Relaxed structures from a DFT study of the reaction SiHCl3(g) → SiHCl2* + Cl* (dissociative adsorption) at two bonded surface atoms (bare Si and bare Si) on otherwise H-covered Si(110)

They can include metastable forms and reference structures, such as a clean host or a free molecule. Learned potentials proposed many of the starting structures, and made any amorphous part.

A slab (Cl3H23Si61), relaxed in r2SCAN+rVV10 with the first 24 atoms held:
87
Lattice="11.5311 0 0 0 10.8716 0 0 0 27.5" pbc="T T F"
H 0 0.499 6
H 3.844 0.499 6
H 7.687 0.499 6
H 1.922 3.578 6
H 5.766 3.578 6
H 9.609 3.578 6
H 0 5.934 6
H 3.844 5.934 6
H 7.687 5.934 6
H 1.922 9.014 6
H 5.766 9.014 6
H 9.609 9.014 6
Si 0 1.359 7.217
Si 3.844 1.359 7.217
Si 7.687 1.359 7.217
Si 1.922 2.718 7.217
Si 5.766 2.718 7.217
Si 9.609 2.718 7.217
Si 0 6.795 7.217
Si 3.844 6.795 7.217
Si 7.687 6.795 7.217
Si 1.922 8.154 7.217
Si 5.766 8.154 7.217
Si 9.609 8.154 7.217
Si -0.001 0 9.13
Si 3.842 0.003 9.135
Si 1.924 4.073 9.129
Si 5.766 4.083 9.13
Si 9.613 4.079 9.13
Si 0.008 5.435 9.131
Si 3.84 5.436 9.13
Si 7.689 5.435 9.131
Si 1.921 9.516 9.13
Si 5.761 9.513 9.13
Si 9.608 9.513 9.128
Si 7.684 10.869 9.123
Si 0.005 1.359 11.048
Si 7.688 1.357 11.039
Si 1.927 2.717 11.048
Si 5.757 2.709 11.048
Si 9.612 2.715 11.044
Si 3.833 6.801 11.044
Si 9.613 8.14 11.036
Si 5.757 8.151 11.048
Si 3.842 1.345 11.072
Si 0.008 6.795 11.051
Si 7.68 6.793 11.05
Si 1.924 8.174 11.06
Si 9.644 9.496 12.949
Si 7.708 10.82 12.918
Si 0.012 0.008 12.972
Si 3.888 0.049 13.042
Si 1.909 4.062 12.974
Si 5.739 4.118 12.975
Si 9.603 4.074 12.962
Si 7.692 5.437 12.976
Si 11.529 5.433 12.969
Si 3.807 5.452 12.967
Si 1.952 9.541 12.987
Si 5.764 9.502 12.971
Si 5.567 2.351 14.486
Si 7.648 1.329 14.811
Si 11.515 1.385 14.878
Si 1.961 2.666 14.855
Si 9.563 2.701 14.864
Si 0.009 6.805 14.876
Si 3.839 6.814 14.883
Si 7.7 6.815 14.877
Si 5.771 8.145 14.89
Si 1.923 8.162 14.889
Si 9.623 8.152 14.87
Si 3.753 1.139 15.175
H 7.573 0.472 16.031
H 11.507 0.502 16.085
H 1.918 3.559 16.059
H 9.519 3.562 16.085
H 0.01 5.935 16.093
H 3.83 5.922 16.084
H 7.734 5.943 16.089
H 1.904 9.014 16.115
H 5.78 9.017 16.103
H 9.617 9.037 16.075
Cl 6.053 3.873 17.18
H 3.584 2.573 17.928
Si 4.93 2.742 18.478
Cl 5.838 0.955 18.754
Cl 4.839 3.749 20.237

A slab (Cl3H23Si61), relaxed in r2SCAN+rVV10 with the first 24 atoms held:
87
Lattice="11.5311 0 0 0 10.8716 0 0 0 27.5" pbc="T T F"
H 0 0.499 6
H 3.844 0.499 6
H 7.687 0.499 6
H 1.922 3.578 6
H 5.766 3.578 6
H 9.609 3.578 6
H 0 5.934 6
H 3.844 5.934 6
H 7.687 5.934 6
H 1.922 9.014 6
H 5.766 9.014 6
H 9.609 9.014 6
Si 0 1.359 7.217
Si 3.844 1.359 7.217
Si 7.687 1.359 7.217
Si 1.922 2.718 7.217
Si 5.766 2.718 7.217
Si 9.609 2.718 7.217
Si 0 6.795 7.217
Si 3.844 6.795 7.217
Si 7.687 6.795 7.217
Si 1.922 8.154 7.217
Si 5.766 8.154 7.217
Si 9.609 8.154 7.217
Si 3.842 0.003 9.137
Si 1.925 4.071 9.13
Si 5.766 4.085 9.126
Si 9.613 4.08 9.13
Si 0.009 5.437 9.133
Si 3.84 5.437 9.129
Si 7.69 5.436 9.129
Si 1.922 9.516 9.13
Si 5.761 9.514 9.132
Si 9.608 9.513 9.128
Si -0.001 10.87 9.128
Si 7.684 10.868 9.124
Si 0.004 1.356 11.046
Si 7.686 1.354 11.043
Si 1.928 2.712 11.048
Si 5.757 2.707 11.038
Si 9.611 2.711 11.041
Si 3.833 6.804 11.042
Si 7.68 6.796 11.047
Si 9.612 8.143 11.038
Si 3.845 1.341 11.079
Si 0.009 6.799 11.053
Si 1.927 8.179 11.063
Si 5.757 8.155 11.053
Si 7.705 10.823 12.931
Si 0.011 0.008 12.972
Si 1.906 4.058 12.972
Si 5.737 4.118 12.959
Si 9.603 4.071 12.956
Si 3.803 5.448 12.959
Si 7.692 5.433 12.965
Si 11.529 5.432 12.968
Si 1.954 9.549 12.991
Si 5.766 9.493 12.989
Si 9.641 9.496 12.954
Si 3.897 0.053 13.06
Si 5.562 2.347 14.458
Si 7.643 1.343 14.826
Si 11.515 1.384 14.875
Si 1.956 2.672 14.862
Si 9.568 2.705 14.863
Si 0.007 6.802 14.876
Si 3.825 6.807 14.876
Si 7.705 6.794 14.874
Si 5.77 8.12 14.908
Si 9.619 8.145 14.873
Si 1.917 8.164 14.886
Si 3.759 1.161 15.203
H 7.562 0.484 16.043
H 11.504 0.5 16.081
H 1.892 3.574 16.055
H 9.541 3.575 16.076
H 0.012 5.934 16.094
H 3.771 5.906 16.069
H 7.761 5.894 16.067
H 1.906 9.009 16.118
H 5.778 8.991 16.121
H 9.607 9.025 16.081
H 5.688 4.226 16.342
Si 5.712 4.247 17.818
Cl 7.343 3.214 18.441
Cl 4.025 3.377 18.522
Cl 5.814 6.162 18.484
